Relaxed surfaces of Ir2PtGe7 (I4/mmm)

Miller indices refer to the conventional cell with roughly a = 8.8 Å, c = 8.8 Å. A slab's termination, or an adsorbate's site, needn't be the most stable one. Unless it was free, the lattice is the bulk crystal's, which may come from another functional.

A (112) slab (42 Ge, 12 Ir and 6 Pt atoms), relaxed in r2SCAN:
60
Lattice="7.6177 0 0 0 12.4995 0 0 0 25.0399" pbc="T T F"
Ge 6.289 4.283 7.004
Ge 4.904 0.004 7.352
Ge 4.007 4.483 7.934
Ge 1.935 10.444 8.135
Ge 4.046 7.952 8.172
Ge 7.14 6.363 8.288
Ge 1.919 2.013 8.453
Pt 2.209 6.229 8.53
Ir 4.355 2.023 8.595
Ir 4.393 10.396 8.555
Ge 6.746 10.739 9.196
Ge 0.97 4.206 9.465
Ge 1.079 8.365 9.471
Ir 6.064 4.044 9.611
Ir 6.091 8.341 9.582
Pt 1.015 12.437 9.635
Ge 6.55 1.537 9.688
Ge 3.555 12.429 9.673
Ge 5.311 6.191 10.58
Ge 3.962 3.15 10.759
Ge 3.988 9.372 10.77
Ge 2.833 6.239 10.927
Ge 1.439 1.625 11.639
Ge 1.388 10.857 11.627
Ir 1.896 4.143 11.946
Ge 6.991 4.101 11.908
Ge 6.966 8.328 11.919
Ge 4.462 0.002 11.968
Pt 7.008 0.081 11.992
Ir 1.907 8.345 11.971
Pt 6.031 6.168 13.048
Ir 3.525 2.107 13.094
Ge 6.048 2.148 13.132
Ge 0.96 6.248 13.072
Ir 3.515 10.405 13.069
Ge 6.073 10.421 13.121
Ge 3.982 4.624 13.4
Ge 4.033 7.892 13.413
Ge 2.589 0.011 14.113
Ge 1.459 3.1 14.281
Ge 1.433 9.378 14.27
Ge 0.11 0.059 14.459
Ir 6.975 2.206 15.429
Ge 6.489 4.713 15.352
Ge 1.866 6.32 15.367
Pt 4.406 6.313 15.405
Ir 6.949 10.409 15.458
Ge 4.452 2.044 15.575
Ge 4.342 10.385 15.569
Ge 6.294 8.01 15.844
Ir 1.067 4.227 16.445
Pt 3.213 0.021 16.51
Ir 1.028 8.353 16.485
Ge 3.503 4.237 16.587
Ge 5.899 12.387 16.752
Ge 3.486 8.306 16.905
Ge 1.376 10.797 16.868
Ge 1.415 1.767 17.106
Ge 0.517 6.245 17.687
Ge 6.75 1.967 18.036

A (112) slab (42 Ge, 12 Ir and 6 Pt atoms), relaxed in r2SCAN with the first 20 atoms held:
60
Lattice="7.6177 0 0 0 12.4995 0 0 0 24.1684" pbc="T T F"
Ge 5.209 6.25 10.733
Ge 3.956 3.125 10.774
Ge 2.703 6.25 10.815
Ge 3.956 9.375 10.774
Ge 1.456 1.596 11.687
Ge 1.456 10.904 11.687
Ge 6.948 4.129 11.946
Ge 6.948 8.37 11.946
Ge 4.351 0 11.964
Pt 6.919 0 11.988
Ir 1.88 4.137 11.982
Ir 1.88 8.362 11.982
Ir 3.542 2.112 13.14
Pt 6.12 6.25 13.134
Ir 3.542 10.387 13.14
Ge 6.091 2.12 13.176
Ge 1.07 6.25 13.158
Ge 6.091 10.379 13.176
Ge 3.965 4.654 13.435
Ge 3.965 7.846 13.435
Ge 6.134 4.071 7.02
Ge 6.134 8.428 7.02
Ge 0.462 0 7.176
Ge 5.186 0 7.46
Ge 3.918 4.523 7.97
Ge 3.918 7.977 7.97
Ge 1.927 1.988 8.117
Ge 1.927 10.511 8.117
Ge 7.057 6.25 8.334
Pt 2.096 6.25 8.491
Ir 4.363 2.062 8.591
Ir 4.363 10.438 8.591
Ge 0.965 4.097 9.46
Ge 0.965 8.403 9.46
Pt 0.976 0 9.735
Ge 3.515 0 9.652
Ge 6.534 1.612 9.721
Ir 6.012 4.118 9.651
Ir 6.012 8.382 9.651
Ge 6.534 10.888 9.721
Ge 2.615 0 14.196
Ge 1.441 3.099 14.257
Ge 1.441 9.4 14.257
Ge 0.098 0 14.459
Pt 4.382 6.25 15.428
Ir 6.956 2.112 15.48
Ge 6.489 4.638 15.542
Ge 6.489 7.861 15.542
Ir 6.956 10.387 15.48
Ge 4.435 2.04 15.622
Ge 1.712 6.25 15.614
Ge 4.435 10.459 15.622
Ir 1.111 4.048 16.408
Ir 1.111 8.452 16.408
Pt 3.191 0 16.59
Ge 3.481 4.252 16.657
Ge 3.481 8.248 16.657
Ge 5.978 0 16.801
Ge 1.357 1.693 16.955
Ge 1.357 10.807 16.955

A (211) slab (42 Ge, 12 Ir and 6 Pt atoms), relaxed in r2SCAN:
60
Lattice="7.6177 0 0 -0.1471 12.4087 0 0 0 25.1596" pbc="T T F"
Ge 1.563 4.301 7.087
Ge 2.821 0.172 7.419
Ge 3.824 4.665 8.024
Ge 3.788 8.012 8.21
Ge 0.625 6.422 8.329
Ge 5.862 10.585 8.353
Ge 5.905 2.113 8.46
Ir 3.454 2.185 8.623
Ir 5.611 6.345 8.578
Pt 3.374 10.488 8.623
Ge 6.843 4.311 9.424
Ge 6.685 8.42 9.521
Ir 6.809 0.125 9.67
Ge 4.329 0.161 9.713
Ge 1.259 1.661 9.745
Ir 1.737 4.172 9.702
Pt 1.687 8.412 9.715
Ge 1.107 10.986 9.71
Ge 3.849 3.306 10.773
Ge 2.468 6.266 10.794
Ge 3.838 9.365 10.841
Ge 4.972 6.338 10.896
Ge 6.483 1.684 11.627
Ge 6.314 10.94 11.637
Ir 0.9 0.094 11.89
Ge 3.41 0.091 11.979
Pt 5.94 4.23 11.994
Ge 0.89 4.25 12.035
Ge 0.798 8.359 12.074
Ir 5.885 8.395 12.05
Ge 1.748 2.167 13.125
Ir 4.223 10.43 13.109
Ge 1.692 10.467 13.086
Pt 4.315 2.188 13.166
Ge 6.845 6.326 13.181
Ir 1.737 6.323 13.269
Ge 3.772 4.733 13.532
Ge 3.794 7.886 13.523
Ge 5.283 0.079 14.264
Ge 6.27 9.461 14.319
Ge 0.17 0.151 14.365
Ge 6.406 3.111 14.387
Ge 1.379 4.756 15.414
Ge 5.926 6.256 15.446
Ge 1.384 7.84 15.45
Pt 0.803 10.414 15.445
Ir 0.9 2.245 15.457
Ir 3.446 6.292 15.49
Ge 3.423 10.406 15.638
Ge 3.412 2.106 15.735
Ir 6.801 4.232 16.536
Pt 6.734 8.338 16.537
Ir 4.644 0.072 16.582
Ge 4.35 4.304 16.7
Ge 4.246 8.241 16.807
Ge 1.866 12.404 16.83
Ge 6.32 10.813 16.95
Ge 6.431 1.752 17.136
Ge 7.434 6.245 17.741
Ge 1.075 2.116 18.073

A (111) slab (70 Ge, 20 Ir and 10 Pt atoms), relaxed in r2SCAN:
100
Lattice="12.4095 0 0 6.1145 10.7986 0 0 0 27.0473" pbc="T T F"
Ge 0.123 0.072 7.257
Ir 10.364 1.401 8.237
Ir 6.325 8.328 8.237
Ge 14.502 8.454 8.214
Ge 5.196 1.044 8.262
Ge 7.78 0.974 8.324
Pt 2.473 1.442 8.267
Ge 9.304 3.946 8.256
Ge 3.469 4.007 8.262
Ge 12.625 4.989 8.264
Ge 8.018 6.152 8.256
Ge 4.68 6.29 8.324
Ge 10.562 8.528 8.264
Ge 16.685 9.727 8.695
Ge 12.584 2.446 8.762
Ge 8.329 9.745 8.762
Pt 10.594 6.176 9.107
Ir 14.603 6.157 9.101
Ir 12.553 9.673 9.101
Ge 6.306 3.676 9.349
Ge 12.619 7.356 9.919
Ir 6.414 1.25 10.629
Ge 10.493 1.401 10.62
Ir 4.248 4.965 10.629
Ge 6.389 8.441 10.62
Ge 2.31 1.347 10.696
Pt 8.563 4.992 10.682
Ge 11.074 4.55 10.997
Ge 14.161 4.57 10.98
Ge 15.773 7.315 10.956
Ge 9.416 7.395 10.997
Ge 10.954 10.071 10.98
Ge 14.137 10.121 10.956
Ge 4.412 2.572 11.274
Ir 12.609 2.542 11.415
Ge 8.402 2.56 11.37
Ge 6.368 6.05 11.37
Ir 8.425 9.72 11.415
Pt 16.676 9.721 11.389
Ge 0.238 0.138 12.256
Ge 12.552 7.317 12.353
Ge 6.459 1.315 13.12
Ir 12.59 4.855 13.078
Ge 4.326 4.972 13.12
Ir 10.428 8.563 13.078
Pt 14.69 8.563 13.142
Ge 8.456 4.929 13.185
Ge 3.347 0.098 13.486
Ge 11.062 2.831 13.524
Ge 1.735 2.865 13.486
Ge 7.914 8.231 13.524
Ge 9.514 0.165 13.561
Ge 4.831 8.197 13.561
Pt 4.286 2.498 13.905
Ge 10.52 6.132 13.862
Ge 14.649 6.089 13.927
Ge 12.517 9.747 13.927
Ir 8.548 2.498 13.969
Ir 6.386 6.207 13.969
Ge 6.424 3.745 14.695
Ge 0.214 0.125 14.792
Ir 10.551 1.342 15.633
Ir 6.366 8.52 15.633
Pt 2.299 1.34 15.658
Ge 12.608 5.012 15.678
Ge 10.574 8.502 15.678
Ge 14.564 8.49 15.773
Ge 4.839 0.941 16.091
Ge 8.022 0.991 16.068
Ge 3.203 3.747 16.091
Ge 9.56 3.667 16.05
Ge 4.815 6.492 16.068
Ge 7.901 6.512 16.05
Ge 12.586 2.621 16.427
Pt 10.413 6.07 16.365
Ir 14.727 6.097 16.419
Ge 8.482 9.661 16.427
Ge 16.666 9.715 16.352
Ir 12.562 9.811 16.419
Ge 6.356 3.705 17.129
Ge 12.669 7.386 17.698
Ir 6.423 1.388 17.947
Ir 4.373 4.905 17.947
Pt 8.381 4.886 17.94
Ge 10.646 1.316 18.286
Ge 6.391 8.616 18.286
Ge 2.29 1.335 18.352
Ge 14.295 4.772 18.723
Ge 11.196 10.088 18.723
Ge 8.413 2.534 18.783
Ge 4.473 2.608 18.833
Ir 12.65 2.734 18.811
Ge 10.958 4.91 18.791
Ge 6.35 6.073 18.783
Ge 9.671 7.116 18.791
Ge 15.507 7.054 18.786
Pt 16.502 9.62 18.781
Ir 8.612 9.661 18.811
Ge 13.779 10.018 18.786
Ge 0.328 0.191 19.79

A (110) slab (28 Ge, 8 Ir and 4 Pt atoms), relaxed in r2SCAN with the first 16 atoms held:
40
Lattice="7.6177 0 0 -2.6373 7.1466 0 0 0 25.2238" pbc="T T F"
Ge 3.809 0 10.285
Ge -1.319 3.573 10.285
Ge 1.674 2.402 11.289
Ir 4.223 2.366 11.297
Ge 3.307 4.745 11.289
Ir 0.757 4.781 11.297
Ge 6.308 0.912 11.814
Ge -1.328 6.234 11.814
Pt 0.846 1.214 13.41
Ge 3.413 1.19 13.41
Ge 5.046 3.532 13.41
Ge -0.066 3.614 13.41
Pt 4.135 5.933 13.41
Ge 1.567 5.957 13.41
Ge 6.308 0.912 15.006
Ge -1.328 6.234 15.006
Ge 2.38 0.001 7.093
Ge -0.823 2.233 7.093
Ge 5.803 4.913 7.093
Ge 2.6 7.145 7.093
Pt 1.657 2.378 7.527
Pt 3.323 4.769 7.527
Ge 3.897 2.593 8.664
Ge 1.084 4.553 8.664
Ir 5.888 1.205 9.339
Ir -0.908 5.941 9.339
Ge 0.784 1.125 9.386
Ge 4.196 6.022 9.386
Ir 4.253 2.345 15.473
Ir 0.728 4.801 15.473
Ge 1.702 2.443 15.626
Ge 3.278 4.704 15.626
Ge 3.809 0 16.681
Ge -1.319 3.573 16.681
Ir 5.99 1.135 17.366
Ir -1.009 6.012 17.366
Ge 0.801 1.15 17.618
Ge 4.179 5.997 17.618
Ge 4.017 2.509 18.105
Ge 0.964 4.637 18.105
